Relaxed structures from a DFT study of Hf(NEt2)4 adsorbed on hydroxylated monoclinic HfO2(-111), with 2.3 terminal OH and 2.3 bridging OH per nm²

They can include metastable forms and reference structures, such as a clean host or a free molecule. Learned potentials proposed many of the starting structures, and made any amorphous part.

A slab (C16H56Hf49N4O104), relaxed in r2SCAN+rVV10 with the first 60 atoms held:
229
Lattice="14.5298 0 0 -5.9445 12.018 0 0 0 35" pbc="T T F"
H 2.377 3.76 5
H 9.642 3.76 5
H -0.596 9.769 5
H 6.669 9.769 5
O 3.038 3.335 5.553
O 10.303 3.335 5.553
O 0.065 9.344 5.553
O 7.33 9.344 5.553
H 4.508 4.306 5.786
H 11.773 4.306 5.786
H 1.536 10.315 5.786
H 8.801 10.315 5.786
O -1.937 4.688 6.192
O 5.328 4.688 6.192
O -4.909 10.697 6.192
O 2.356 10.697 6.192
O 6.383 1.025 6.715
O 13.647 1.025 6.715
O 3.41 7.034 6.715
O 10.675 7.034 6.715
O 0.897 4.344 6.889
O 8.162 4.344 6.889
O -2.075 10.353 6.889
O 5.19 10.353 6.889
O 2.512 0.836 7.306
O 9.777 0.836 7.306
Hf -0.877 3.189 7.261
Hf 6.388 3.189 7.261
O -0.461 6.845 7.306
O 6.804 6.845 7.306
Hf -3.849 9.198 7.261
Hf 3.416 9.198 7.261
Hf 4.537 0.309 7.466
Hf 11.802 0.309 7.466
O 4.497 2.43 7.526
O 11.762 2.43 7.526
Hf 2.509 2.982 7.482
Hf 9.774 2.982 7.482
Hf 1.565 6.318 7.466
Hf 8.83 6.318 7.466
O 1.525 8.439 7.526
O 8.79 8.439 7.526
Hf -0.463 8.991 7.482
Hf 6.802 8.991 7.482
Hf 0.645 0.096 7.785
Hf 7.91 0.096 7.785
Hf -2.327 6.104 7.785
Hf 4.938 6.104 7.785
O 3.116 4.888 8.185
O 10.381 4.888 8.185
O 0.143 10.897 8.185
O 7.408 10.897 8.185
O 0.657 2.218 8.376
O 7.922 2.218 8.376
O -2.315 8.227 8.376
O 4.95 8.227 8.376
O -1.284 4.466 8.727
O 5.981 4.466 8.727
O -4.257 10.475 8.727
O 3.008 10.475 8.727
O 4.589 0.514 9.43
O 11.862 0.518 9.436
O 1.622 6.523 9.432
O 8.898 6.532 9.435
O 2.802 2.789 9.785
O 10.084 2.797 9.784
O -0.166 8.796 9.783
O 7.102 8.796 9.79
O 0.324 0.154 9.937
O 7.591 0.156 9.937
O -2.645 6.158 9.942
O 4.624 6.163 9.94
Hf 2.766 4.935 10.293
Hf 10.028 4.937 10.296
Hf -0.208 10.941 10.29
Hf 7.057 10.944 10.297
Hf 0.916 2.099 10.544
Hf 8.194 2.099 10.532
Hf -2.05 8.106 10.543
Hf 5.214 8.109 10.545
O 0.878 4.229 10.614
O 8.143 4.232 10.577
O -2.094 10.233 10.608
O 5.176 10.237 10.617
O -1.092 2.588 10.685
O 6.183 2.584 10.686
O -4.058 8.588 10.689
O 3.211 8.601 10.678
Hf -4.101 10.719 10.748
Hf -1.128 4.711 10.75
Hf 6.145 4.714 10.757
Hf 3.171 10.741 10.764
Hf 4.298 1.879 10.978
Hf 11.552 1.869 11
Hf 1.334 7.893 10.976
Hf 8.588 7.881 10.995
O 2.428 0.647 11.348
O -0.535 6.659 11.35
O 9.704 0.666 11.351
O 6.736 6.661 11.357
O 4.255 4.027 11.503
O 11.513 4.032 11.535
O 1.281 10.041 11.496
O 8.548 10.037 11.508
O 5.431 0.283 11.835
O 2.479 6.3 11.842
O 12.706 0.281 11.857
O 9.717 6.271 11.871
O 8.352 2.387 12.539
O 1.05 2.335 12.573
O -1.928 8.342 12.571
O 5.34 8.33 12.576
O -0.855 4.591 12.925
O 6.406 4.594 12.925
O -3.833 10.598 12.92
O 3.425 10.588 12.921
O 3.929 1.925 13.072
O 11.234 1.939 13.112
O 0.98 7.943 13.072
O 8.243 7.94 13.099
Hf 2.121 0.705 13.5
Hf -0.839 6.725 13.496
Hf 6.421 6.702 13.516
Hf 9.361 0.775 13.58
O 2.567 4.383 13.743
O -0.42 10.38 13.738
Hf 5.49 0.49 13.795
Hf 12.761 0.482 13.823
Hf 4.562 3.828 13.784
Hf 11.825 3.848 13.793
Hf 2.541 6.509 13.804
Hf 9.797 6.514 13.838
Hf 1.579 9.844 13.787
Hf 8.844 9.842 13.805
O 6.853 10.384 13.76
O 9.873 4.398 13.88
Hf 0.689 3.637 14.034
O -2.696 5.987 13.982
O 4.555 5.969 14.013
Hf -2.301 9.639 14.032
Hf 4.949 9.636 14.024
O -5.684 11.979 14.008
O 1.552 11.965 13.969
Hf 7.969 3.576 14.07
O -1.076 2.466 14.405
O 6.126 2.455 14.38
O -4.078 8.489 14.431
O 3.182 8.478 14.42
O 0.695 5.807 14.559
O 7.95 5.8 14.591
O -2.294 11.799 14.575
O 4.966 11.789 14.582
O 8.919 2.097 15.019
O 1.764 2.127 15.088
O -1.221 8.141 15.089
O 6.022 8.136 15.11
H 2.599 2.519 15.466
H -0.399 8.536 15.484
H 6.842 8.53 15.499
O 4.012 3.465 15.729
O 1.048 9.496 15.736
O 8.319 9.507 15.753
H 12.531 3.089 15.934
O 11.665 3.538 15.889
H 4.678 2.995 16.237
H 1.718 9.019 16.234
H 8.989 9.04 16.26
H 12.31 0.979 16.427
H 10.625 6.474 16.391
H 9.428 2.465 16.604
H 9.737 4.99 16.678
H 7.543 11.681 16.696
H 0.207 1.728 16.838
H 7.485 4.103 16.785
H 10.109 0.421 16.901
H 6.935 2.416 16.917
H 0.114 4.952 16.931
H 8.207 6.84 16.995
H 1.353 3.684 17.138
C 12.997 0.528 17.155
C 10.134 5.879 17.192
H 8.42 0.548 17.333
C 7.258 3.289 17.487
H -2.754 8.095 17.481
C -0.515 1.544 17.642
N 9.567 2.294 17.627
H -1.308 7.107 17.555
C 9.432 0.808 17.666
C 0.717 4.404 17.661
C 8.966 6.676 17.763
H 12.374 0.146 17.968
N -1.137 2.779 18.091
Hf 11.465 3.446 18.137
H 6.426 3.644 18.099
H 1.383 5.124 18.144
H 9.292 7.649 18.14
N 11.119 5.447 18.17
C -2.089 7.564 18.166
C 8.463 2.981 18.359
H 0.06 1.101 18.474
H 8.5 6.145 18.598
C -0.185 3.711 18.679
H 8.847 3.911 18.789
H -1.632 8.303 18.828
H 3.711 11.119 18.93
C 9.73 0.187 19.011
C -2.832 6.509 18.974
H 8.184 2.358 19.21
H -0.744 4.478 19.233
H 10.733 0.437 19.357
H 0.431 3.19 19.43
H 10.926 6.995 19.591
H -2.141 6.043 19.681
H 9.028 0.507 19.783
N 11.309 3.222 20.203
H 12.651 1.635 20.278
H 9.962 4.787 20.419
C 12.13 2.29 20.981
C 10.466 4.056 21.057
H 10.557 0.885 21.533
H 12.922 2.835 21.518
H 9.669 3.459 21.53
H -2.493 5.395 21.735
C 11.378 1.431 21.997
C 11.211 4.818 22.153
H 12.061 0.704 22.441
H 10.531 5.511 22.652
H 10.961 2.026 22.811
H 11.621 4.154 22.915

A slab (C16H56Hf49N4O104), relaxed in r2SCAN+rVV10 with the first 60 atoms held:
229
Lattice="14.5298 0 0 -5.9445 12.018 0 0 0 35" pbc="T T F"
H 2.377 3.76 5
H 9.642 3.76 5
H -0.596 9.769 5
H 6.669 9.769 5
O 3.038 3.335 5.553
O 10.303 3.335 5.553
O 0.065 9.344 5.553
O 7.33 9.344 5.553
H 4.508 4.306 5.786
H 11.773 4.306 5.786
H 1.536 10.315 5.786
H 8.801 10.315 5.786
O -1.937 4.688 6.192
O 5.328 4.688 6.192
O -4.909 10.697 6.192
O 2.356 10.697 6.192
O 6.383 1.025 6.715
O 13.647 1.025 6.715
O 3.41 7.034 6.715
O 10.675 7.034 6.715
O 0.897 4.344 6.889
O 8.162 4.344 6.889
O -2.075 10.353 6.889
O 5.19 10.353 6.889
O 2.512 0.836 7.306
O 9.777 0.836 7.306
Hf -0.877 3.189 7.261
Hf 6.388 3.189 7.261
O -0.461 6.845 7.306
O 6.804 6.845 7.306
Hf -3.849 9.198 7.261
Hf 3.416 9.198 7.261
Hf 4.537 0.309 7.466
Hf 11.802 0.309 7.466
O 4.497 2.43 7.526
O 11.762 2.43 7.526
Hf 2.509 2.982 7.482
Hf 9.774 2.982 7.482
Hf 1.565 6.318 7.466
Hf 8.83 6.318 7.466
O 1.525 8.439 7.526
O 8.79 8.439 7.526
Hf -0.463 8.991 7.482
Hf 6.802 8.991 7.482
Hf 0.645 0.096 7.785
Hf 7.91 0.096 7.785
Hf -2.327 6.104 7.785
Hf 4.938 6.104 7.785
O 3.116 4.888 8.185
O 10.381 4.888 8.185
O 0.143 10.897 8.185
O 7.408 10.897 8.185
O 0.657 2.218 8.376
O 7.922 2.218 8.376
O -2.315 8.227 8.376
O 4.95 8.227 8.376
O -1.284 4.466 8.727
O 5.981 4.466 8.727
O -4.257 10.475 8.727
O 3.008 10.475 8.727
O 4.593 0.513 9.434
O 11.86 0.517 9.433
O 1.622 6.525 9.433
O 8.884 6.524 9.433
O 2.807 2.788 9.788
O 10.071 2.789 9.783
O -0.165 8.798 9.79
O 7.101 8.799 9.785
O 0.329 0.154 9.938
O 7.594 0.154 9.938
O -2.647 6.163 9.936
O 4.622 6.164 9.939
Hf 2.764 4.936 10.298
Hf 10.029 4.936 10.294
Hf -0.207 10.944 10.298
Hf 7.058 10.945 10.295
Hf 0.921 2.1 10.543
Hf 8.188 2.099 10.545
Hf -2.051 8.108 10.546
Hf 5.216 8.11 10.546
O 0.879 4.227 10.611
O 8.147 4.226 10.617
O -2.091 10.236 10.617
O 5.173 10.24 10.604
O -1.085 2.585 10.678
O 6.181 2.587 10.677
Hf -1.129 4.713 10.749
Hf 6.138 4.715 10.749
O -4.058 8.596 10.675
O 3.212 8.596 10.688
Hf 3.169 10.727 10.749
Hf -4.099 10.722 10.752
Hf 4.301 1.878 10.986
Hf 11.562 1.879 10.985
Hf 1.328 7.883 10.988
Hf 8.591 7.89 10.985
O -0.544 6.659 11.349
O 2.435 0.65 11.355
O 9.701 0.658 11.351
O 6.732 6.658 11.35
O 4.258 4.03 11.502
O 11.518 4.028 11.502
O 1.288 10.037 11.506
O 8.548 10.04 11.505
O 5.452 0.29 11.85
O 12.707 0.287 11.849
O 9.738 6.298 11.848
O 2.462 6.289 11.853
O 1.044 2.334 12.574
O 8.309 2.325 12.58
O -1.941 8.338 12.579
O 5.379 8.362 12.568
O -0.867 4.585 12.917
O 6.412 4.591 12.918
O -3.834 10.596 12.927
O 3.443 10.626 12.919
O 3.947 1.934 13.081
O 11.209 1.93 13.086
O 0.952 7.927 13.078
O 8.243 7.939 13.086
Hf 2.118 0.71 13.504
Hf 9.386 0.709 13.513
Hf -0.858 6.712 13.504
Hf 6.416 6.718 13.501
O 9.822 4.376 13.746
O -0.419 10.384 13.745
Hf 5.506 0.495 13.818
Hf 12.77 0.5 13.812
Hf 4.549 3.832 13.797
Hf 11.812 3.829 13.806
O 2.558 4.378 13.757
Hf 2.521 6.507 13.824
Hf 9.794 6.505 13.812
Hf 1.581 9.829 13.788
Hf 8.844 9.839 13.81
O 6.857 10.394 13.759
Hf 0.668 3.629 14.037
Hf 7.934 3.63 14.035
O -2.719 5.966 14.006
O 4.554 5.973 13.966
Hf -2.302 9.632 14.049
Hf 4.965 9.651 14.034
O -5.684 11.982 14.004
O 1.584 11.969 14.022
O 3.2 8.475 14.296
O -1.11 2.472 14.414
O 6.158 2.474 14.406
O -4.083 8.476 14.419
O -2.289 11.817 14.55
O 0.664 5.781 14.572
O 7.948 5.795 14.574
O 4.982 11.814 14.582
O 1.736 2.128 15.102
O 8.991 2.128 15.114
O -1.228 8.121 15.093
O 6.022 8.128 15.1
H 2.561 2.521 15.491
H 9.817 2.516 15.508
H -0.385 8.515 15.46
H 6.842 8.513 15.507
O 4.013 3.472 15.731
O 11.273 3.469 15.738
O 1.046 9.37 15.68
O 8.302 9.472 15.743
H 3.904 7.042 16.18
H 4.669 3.006 16.257
H 11.939 3.03 16.273
H 1.678 9.013 16.335
H 8.975 9.03 16.267
H -0.278 11.591 16.347
H 2.189 6.611 16.535
H 4.181 9.297 16.5
H -2.563 11.171 16.728
C 3.214 6.655 16.931
H 6.216 1.925 17.04
H 3.198 10.682 16.97
H -2.28 9.438 17.066
H 3.52 5.633 17.164
H 1.24 11.761 17.18
H -0.323 5.397 17.304
C 0.156 11.822 17.342
C 3.724 9.806 17.372
C -2.576 10.4 17.501
H 0.111 7.753 17.574
C 5.737 1.231 17.738
H 4.657 1.393 17.712
H 5.526 10.941 17.739
H -3.605 10.311 17.86
N 2.75 8.908 17.98
H -1.475 7.396 18.22
C 3.238 7.54 18.177
C -0.091 5.752 18.312
C 4.846 10.284 18.288
N -0.225 10.805 18.3
C -0.4 7.243 18.412
H 0.962 5.55 18.514
H 4.263 7.547 18.575
H 6.091 1.46 18.745
H 5.436 9.449 18.671
C -1.637 10.76 18.655
H -0.692 5.178 19.018
H 2.625 7.066 18.952
Hf 1.097 9.499 19.127
H 4.434 10.837 19.136
H -1.961 11.719 19.087
H -1.756 10.016 19.45
N -0.013 7.888 19.666
H 8.171 1.032 19.925
H 3.869 8.744 20.48
H -1.822 7.353 20.556
H 0.151 11.888 20.695
C -0.748 7.397 20.811
N 1.697 10.489 20.811
C 7.926 0.951 20.987
H -0.458 6.363 21.051
C 1.093 11.751 21.232
H 7.418 1.869 21.291
H 2.526 7.932 21.299
C 3.304 8.695 21.411
H 8.862 0.89 21.544
C 2.707 10.046 21.76
H 3.524 10.779 21.841
H -0.875 9.289 21.86
C -0.563 8.258 22.047
H 3.982 8.362 22.198
H 0.841 11.694 22.303
H 0.482 8.284 22.36
H 2.252 9.993 22.763
H -1.156 7.863 22.873

A slab (C16H56Hf49N4O104), relaxed in r2SCAN+rVV10 with the first 60 atoms held:
229
Lattice="14.5298 0 0 -5.9445 12.018 0 0 0 35" pbc="T T F"
H 2.377 3.76 5
H 9.642 3.76 5
H -0.596 9.769 5
H 6.669 9.769 5
O 3.038 3.335 5.553
O 10.303 3.335 5.553
O 0.065 9.344 5.553
O 7.33 9.344 5.553
H 4.508 4.306 5.786
H 11.773 4.306 5.786
H 1.536 10.315 5.786
H 8.801 10.315 5.786
O -1.937 4.688 6.192
O 5.328 4.688 6.192
O -4.909 10.697 6.192
O 2.356 10.697 6.192
O 6.383 1.025 6.715
O 13.647 1.025 6.715
O 3.41 7.034 6.715
O 10.675 7.034 6.715
O 0.897 4.344 6.889
O 8.162 4.344 6.889
O -2.075 10.353 6.889
O 5.19 10.353 6.889
O 2.512 0.836 7.306
O 9.777 0.836 7.306
Hf -0.877 3.189 7.261
Hf 6.388 3.189 7.261
O -0.461 6.845 7.306
O 6.804 6.845 7.306
Hf -3.849 9.198 7.261
Hf 3.416 9.198 7.261
Hf 4.537 0.309 7.466
Hf 11.802 0.309 7.466
O 4.497 2.43 7.526
O 11.762 2.43 7.526
Hf 2.509 2.982 7.482
Hf 9.774 2.982 7.482
Hf 1.565 6.318 7.466
Hf 8.83 6.318 7.466
O 1.525 8.439 7.526
O 8.79 8.439 7.526
Hf -0.463 8.991 7.482
Hf 6.802 8.991 7.482
Hf 0.645 0.096 7.785
Hf 7.91 0.096 7.785
Hf -2.327 6.104 7.785
Hf 4.938 6.104 7.785
O 3.116 4.888 8.185
O 10.381 4.888 8.185
O 0.143 10.897 8.185
O 7.408 10.897 8.185
O 0.657 2.218 8.376
O 7.922 2.218 8.376
O -2.315 8.227 8.376
O 4.95 8.227 8.376
O -1.284 4.466 8.727
O 5.981 4.466 8.727
O -4.257 10.475 8.727
O 3.008 10.475 8.727
O 4.598 0.519 9.429
O 11.859 0.52 9.436
O 1.623 6.526 9.431
O 8.889 6.525 9.434
O 2.805 2.791 9.784
O 10.076 2.79 9.793
O -0.163 8.797 9.782
O 7.101 8.796 9.788
O 0.325 0.155 9.94
O 7.597 0.158 9.938
O -2.644 6.162 9.941
O 4.622 6.164 9.936
Hf 2.765 4.935 10.293
Hf 10.029 4.937 10.298
Hf -0.206 10.942 10.291
Hf 7.057 10.947 10.298
Hf -2.048 8.109 10.543
Hf 5.215 8.11 10.541
Hf 0.92 2.102 10.551
Hf 8.191 2.103 10.552
O 0.878 4.23 10.607
O 8.144 4.227 10.604
O -2.093 10.237 10.594
O 5.173 10.237 10.608
O -1.088 2.589 10.688
O 6.186 2.585 10.688
O -4.055 8.588 10.69
O 3.21 8.598 10.676
Hf -4.098 10.723 10.747
Hf -1.124 4.716 10.751
Hf 6.139 4.713 10.75
Hf 3.167 10.727 10.75
Hf 4.298 1.88 10.977
Hf 11.563 1.875 10.999
Hf 1.33 7.891 10.98
Hf 8.592 7.882 10.99
O 2.439 0.652 11.336
O -0.532 6.662 11.348
O 9.698 0.655 11.361
O 6.726 6.659 11.352
O 4.255 4.03 11.5
O 11.519 4.034 11.519
O 1.287 10.041 11.498
O 8.549 10.037 11.503
O 5.44 0.282 11.839
O 2.474 6.296 11.844
O 12.694 0.281 11.857
O 9.713 6.273 11.863
O 1.059 2.339 12.577
O 8.346 2.361 12.59
O 5.338 8.344 12.573
O -1.894 8.366 12.565
O -0.844 4.6 12.927
O 6.404 4.582 12.919
O -3.819 10.602 12.907
O 3.44 10.599 12.921
O 3.944 1.926 13.071
O 11.204 1.936 13.107
O 0.983 7.944 13.077
O 8.237 7.94 13.087
Hf 2.129 0.705 13.489
Hf 9.397 0.704 13.519
Hf -0.839 6.728 13.499
Hf 6.407 6.713 13.5
Hf 5.504 0.491 13.798
Hf 12.769 0.493 13.828
Hf 4.55 3.822 13.797
Hf 11.831 3.856 13.784
O 2.562 4.378 13.757
Hf 2.536 6.507 13.806
Hf 9.795 6.517 13.833
Hf 1.584 9.839 13.803
Hf 8.848 9.843 13.79
O -0.403 10.385 13.751
O 6.853 10.383 13.761
O 9.848 4.386 13.861
O -2.712 6.004 13.918
O 4.553 5.966 13.997
Hf -2.295 9.645 14.032
Hf 4.966 9.634 14.04
O -5.68 11.976 13.968
O 1.578 11.974 13.981
Hf 0.679 3.634 14.063
Hf 7.932 3.632 14.057
O -1.11 2.452 14.343
O 6.148 2.459 14.38
O -4.071 8.495 14.386
O 3.189 8.478 14.413
O 7.927 5.79 14.548
O 0.696 5.81 14.564
O -2.281 11.798 14.564
O 4.965 11.793 14.588
O 1.771 2.088 15.075
O 8.97 2.088 15.086
O -1.24 8.134 15.104
O 6.032 8.131 15.102
H 2.583 2.477 15.495
H -0.418 8.518 15.507
H 6.859 8.524 15.489
O 4.022 3.458 15.734
O 1.048 9.482 15.738
O 8.324 9.47 15.723
O 11.69 3.785 15.842
H 9.408 2.292 15.944
H 12.429 3.184 16.082
H 8.985 8.996 16.236
H 4.697 3.022 16.261
H 0.147 3.429 16.336
H 10.259 6.853 16.334
H 1.712 9.036 16.269
H 12.643 0.52 16.436
H -0.119 0.831 16.393
H 9.579 5.224 16.511
H 7.574 4.103 16.599
H 7.061 2.403 16.823
H 7.748 6.72 16.833
C 13.573 0.536 17.028
C 9.826 6.137 17.076
H -0.936 5.543 17.16
C 7.273 3.34 17.337
H 10.528 0.803 17.411
C -0.076 3.572 17.433
H 0.808 5.543 17.366
H 7.8 11.531 17.368
H 8.787 0.726 17.455
C 8.51 6.714 17.614
C -0.114 5.065 17.702
H -2.315 7.351 17.728
N -1.285 2.904 17.811
H 6.352 3.718 17.789
N 9.625 2.618 17.907
H 0.798 3.113 17.919
C 9.657 1.152 17.98
H 8.62 7.729 17.991
Hf 11.349 3.799 18.122
N 10.832 5.797 18.057
C 13.4 1.51 18.193
C 8.367 3.188 18.391
H 8.147 6.107 18.445
C -2.893 6.902 18.554
H -4.177 8.674 18.595
H 12.521 1.213 18.782
H 8.561 4.179 18.81
H -0.243 5.253 18.769
H -0.268 1.396 18.871
H 7.969 2.596 19.225
H -2.163 6.471 19.246
C -3.631 8.027 19.283
C 9.72 0.583 19.395
H 3.9 11.516 19.365
H -2.908 8.655 19.808
H 10.558 1.018 19.945
H 8.81 0.792 19.959
H 10.193 7.629 20.014
H -0.801 3.244 20.166
N 11.728 3.756 20.153
H 9.776 4.436 20.382
C -1.589 3.445 20.893
C 10.605 4.11 21.019
H 12.523 1.354 21.303
H -1.251 4.319 21.471
H 11.316 6.099 21.508
H 10.23 3.23 21.567
C 12.823 2.255 21.843
C 10.889 5.232 22.016
H -0.746 2.058 22.325
H 9.964 5.543 22.506
H 12.09 2.432 22.632
H 11.585 4.92 22.796

A slab (C16H56Hf49N4O104), relaxed in r2SCAN+rVV10 with the first 60 atoms held:
229
Lattice="14.5298 0 0 -5.9445 12.018 0 0 0 35" pbc="T T F"
H 2.377 3.76 5
H 9.642 3.76 5
H -0.596 9.769 5
H 6.669 9.769 5
O 3.038 3.335 5.553
O 10.303 3.335 5.553
O 0.065 9.344 5.553
O 7.33 9.344 5.553
H 4.508 4.306 5.786
H 11.773 4.306 5.786
H 1.536 10.315 5.786
H 8.801 10.315 5.786
O -1.937 4.688 6.192
O 5.328 4.688 6.192
O -4.909 10.697 6.192
O 2.356 10.697 6.192
O 6.383 1.025 6.715
O 13.647 1.025 6.715
O 3.41 7.034 6.715
O 10.675 7.034 6.715
O 0.897 4.344 6.889
O 8.162 4.344 6.889
O -2.075 10.353 6.889
O 5.19 10.353 6.889
O 2.512 0.836 7.306
O 9.777 0.836 7.306
Hf -0.877 3.189 7.261
Hf 6.388 3.189 7.261
O -0.461 6.845 7.306
O 6.804 6.845 7.306
Hf -3.849 9.198 7.261
Hf 3.416 9.198 7.261
Hf 4.537 0.309 7.466
Hf 11.802 0.309 7.466
O 4.497 2.43 7.526
O 11.762 2.43 7.526
Hf 2.509 2.982 7.482
Hf 9.774 2.982 7.482
Hf 1.565 6.318 7.466
Hf 8.83 6.318 7.466
O 1.525 8.439 7.526
O 8.79 8.439 7.526
Hf -0.463 8.991 7.482
Hf 6.802 8.991 7.482
Hf 0.645 0.096 7.785
Hf 7.91 0.096 7.785
Hf -2.327 6.104 7.785
Hf 4.938 6.104 7.785
O 3.116 4.888 8.185
O 10.381 4.888 8.185
O 0.143 10.897 8.185
O 7.408 10.897 8.185
O 0.657 2.218 8.376
O 7.922 2.218 8.376
O -2.315 8.227 8.376
O 4.95 8.227 8.376
O -1.284 4.466 8.727
O 5.981 4.466 8.727
O -4.257 10.475 8.727
O 3.008 10.475 8.727
O 4.592 0.516 9.432
O 11.861 0.52 9.435
O 1.621 6.524 9.432
O 8.885 6.521 9.432
O 2.807 2.791 9.786
O 10.076 2.79 9.79
O -0.167 8.795 9.782
O 7.098 8.799 9.786
O 0.328 0.157 9.937
O 7.592 0.156 9.94
O -2.643 6.161 9.938
O 4.622 6.163 9.938
Hf 2.767 4.936 10.295
Hf 10.031 4.932 10.292
Hf -0.208 10.943 10.293
Hf 7.054 10.95 10.3
Hf 0.922 2.1 10.543
Hf -2.05 8.108 10.545
Hf 5.212 8.11 10.543
Hf 8.19 2.101 10.555
O 0.879 4.231 10.611
O 8.146 4.228 10.609
O -2.091 10.233 10.613
O 5.171 10.237 10.609
O -1.084 2.589 10.687
O 6.184 2.585 10.686
O -4.057 8.595 10.676
O 3.207 8.594 10.675
Hf -4.099 10.725 10.748
Hf -1.126 4.717 10.75
Hf 6.142 4.713 10.753
Hf 3.163 10.723 10.75
Hf 4.299 1.879 10.985
Hf 11.565 1.873 10.995
Hf 1.325 7.887 10.982
Hf 8.59 7.891 10.977
O 2.437 0.649 11.348
O 9.7 0.652 11.35
O -0.537 6.663 11.352
O 6.727 6.66 11.352
O 4.261 4.03 11.505
O 11.52 4.03 11.516
O 1.278 10.033 11.498
O 8.55 10.044 11.498
O 5.437 0.284 11.845
O 2.475 6.299 11.846
O 9.738 6.293 11.842
O 12.7 0.283 11.859
O 1.07 2.344 12.566
O 8.33 2.349 12.588
O -1.933 8.332 12.579
O 5.341 8.346 12.573
O -0.865 4.607 12.922
O 6.416 4.589 12.934
O -3.825 10.595 12.917
O 3.422 10.586 12.913
O 3.94 1.927 13.081
O 11.208 1.93 13.099
O 0.971 7.933 13.083
O 8.242 7.952 13.068
Hf 2.124 0.707 13.501
Hf 9.376 0.697 13.506
Hf -0.851 6.718 13.512
Hf 6.413 6.721 13.502
O 2.566 4.382 13.744
O -0.423 10.377 13.743
Hf 5.497 0.49 13.809
Hf 12.759 0.505 13.837
Hf 4.556 3.826 13.803
Hf 11.813 3.828 13.794
O 9.837 4.381 13.785
Hf 2.536 6.504 13.81
Hf 9.8 6.521 13.797
Hf 1.571 9.831 13.801
Hf 8.84 9.845 13.795
O 6.854 10.389 13.764
Hf 0.677 3.635 14.026
O -2.713 5.972 14.008
O 4.556 5.97 13.999
Hf -2.305 9.636 14.039
Hf 4.959 9.639 14.039
O -5.68 11.983 13.965
O 1.56 11.954 13.976
Hf 7.942 3.63 14.074
O -1.089 2.482 14.351
O 6.138 2.465 14.398
O -4.083 8.48 14.414
O 3.182 8.477 14.414
O 7.959 5.831 14.544
O 4.957 11.786 14.544
O 0.69 5.795 14.573
O -2.293 11.8 14.577
O 8.941 2.043 15.05
O 1.731 2.123 15.094
O -1.241 8.133 15.111
O 6.029 8.135 15.102
H 2.553 2.515 15.494
H -0.417 8.523 15.506
H 6.854 8.523 15.496
O 3.996 3.469 15.734
O 1.035 9.484 15.739
O 8.313 9.471 15.733
O 11.498 3.541 15.831
H 9.176 2.131 16.026
H 13.368 0.05 16.091
H 9.389 4.368 16.111
H 12.41 3.615 16.201
H 8.991 9.025 16.248
H 4.64 3.016 16.285
H 1.702 9.041 16.271
H 7.693 3.923 16.495
H -0.795 1.664 16.729
H 5.818 10.848 16.783
H 3.565 11.908 16.837
C 8.705 4.136 16.93
H -0.738 5.583 16.852
C 13.379 0.673 17.018
H 6.602 2.16 16.958
H -2.478 5.62 16.972
H 7.506 0.682 17.238
H 8.013 6.163 17.204
H 0.887 3.03 17.305
H -5.096 11.991 17.374
N 12.021 0.757 17.535
N 9.203 2.946 17.593
C -1.573 5.408 17.55
C 7.094 1.564 17.731
C 3.99 11.445 17.73
C 5.501 11.444 17.655
C 8.546 5.401 17.775
H 3.607 10.424 17.807
H 1.087 4.7 17.859
C 8.478 12.016 17.904
Hf 11.298 2.639 17.975
N -1.625 4.006 17.974
H 9.527 5.798 18.048
H 8.199 10.989 18.141
C 0.847 3.683 18.18
H -1.504 7.442 18.238
H 6.33 1.233 18.439
C 8.171 2.362 18.465
H 5.908 10.915 18.528
H 3.632 11.991 18.605
H 7.99 5.213 18.695
C -1.462 6.439 18.67
H 0.032 0.552 18.834
C -0.524 3.613 18.846
H 1.633 3.362 18.868
H 7.679 3.158 19.04
H 8.66 1.729 19.208
H -0.703 2.582 19.177
H -0.519 6.355 19.214
H -2.276 6.337 19.39
H 10.607 4.573 19.507
H -0.513 4.212 19.769
N 11.118 2.613 20.029
H 12.672 0.328 20.13
C 10.796 3.982 20.417
H 5.057 11.894 20.47
C 11.874 0.399 20.868
H 8.714 3.64 20.928
H 11.672 4.458 20.889
C 11.539 1.842 21.182
C 9.586 4.153 21.335
H 9.345 5.212 21.446
H 12.415 2.326 21.65
H 6.248 11.9 21.775
H 10.753 1.849 21.951
H 9.778 3.755 22.331
